Relaxed crystal structures

U3O7F (Amm2), relaxed in r2SCAN+U:
{"group": "Amm2", "cell": {"a": 4.143, "b": 11.935, "c": 6.958}, "sites": [["U", "2a", 0, 0, 0], ["U", "4d", 0, 0.1941, 0.4978], ["O", "2b", 0.5, 0, 0.9992], ["O", "4d", 0, 0.1427, 0.1982], ["O", "4d", 0, 0.1513, 0.8199], ["O", "4e", 0.5, 0.1918, 0.5022], ["F", "2a", 0, 0, 0.5253]]}

Ba2U2O7 (Imma), relaxed in r2SCAN+U:
{"group": "Imma", "cell": {"a": 8.188, "b": 11.339, "c": 8.224}, "sites": [["Ba", "4a", 0, 0, 0], ["Ba", "4c", 0.25, 0.25, 0.25], ["U", "4b", 0, 0, 0.5], ["U", "4d", 0.25, 0.25, 0.75], ["O", "4e", 0, 0.25, 0.8391], ["O", "8h", 0, 0.0933, 0.2844], ["O", "16j", 0.2046, 0.119, 0.567]]}

Ba2FeUO6 (Fm-3m), relaxed in r2SCAN+U:
{"group": "Fm-3m", "cell": {"a": 8.382}, "sites": [["Ba", "8c", 0.25, 0.25, 0.25], ["Fe", "4a", 0, 0, 0], ["U", "4b", 0.5, 0.5, 0.5], ["O", "24e", 0.2438, 0, 0]]}

Ba2ZnUO6 (Fm-3m), relaxed in r2SCAN+U:
{"group": "Fm-3m", "cell": {"a": 8.401}, "sites": [["Ba", "8c", 0.25, 0.25, 0.25], ["Zn", "4a", 0, 0, 0], ["U", "4b", 0.5, 0.5, 0.5], ["O", "24e", 0.2523, 0, 0]]}

Sr2FeUO6 (P21/c), relaxed in r2SCAN+U:
{"group": "P2_1/c", "cell": {"a": 5.79, "b": 5.816, "c": 10.01, "beta": 125.1}, "sites": [["Sr", "4e", 0.2421, 0.0298, 0.7489], ["Fe", "2a", 0, 0, 0], ["U", "2d", 0.5, 0, 0.5], ["O", "4e", 0.1725, 0.2221, 0.463], ["O", "4e", 0.2388, 0.7105, 0.4621], ["O", "4e", 0.3144, 0.0158, 0.2433]]}
